Relaxed structures from a DFT study of gaseous CHFClBr; name: bromochlorofluoromethane

They can include metastable forms and fragments. An ion may have rearranged or come apart. Learned potentials proposed many of the starting structures.

The neutral form of CHFClBr (1 Br, 1 C, 1 Cl, 1 F and 1 H atoms, singlet), relaxed in ωB97X-D3(BJ):
5
pbc="F F F"
C -0.132 -0.048 0.013
H -0.66 -0.993 -0.081
F -1.009 0.97 -0.101
Cl 0.646 0.016 1.583
Br 1.155 0.056 -1.414

The cation of CHFClBr (1 Br, 1 C, 1 Cl, 1 F and 1 H atoms, charge +1, doublet), relaxed in ωB97X-D3(BJ):
5
pbc="F F F"
C -0.271 0.023 0.006
H -0.999 -0.759 -0.202
F -0.762 1.227 0.016
Cl 0.757 -0.337 1.385
Br 1.275 -0.153 -1.204

The anion of CHFClBr (1 Br, 1 C, 1 Cl, 1 F and 1 H atoms, charge -1, doublet), relaxed in ωB97X-D3(BJ):
5
pbc="F F F"
C -0.304 0.024 0.618
H 0.111 0.351 -0.346
F -1.554 -0.465 0.583
Cl 0.721 -0.872 1.671
Br 1.026 0.961 -2.526
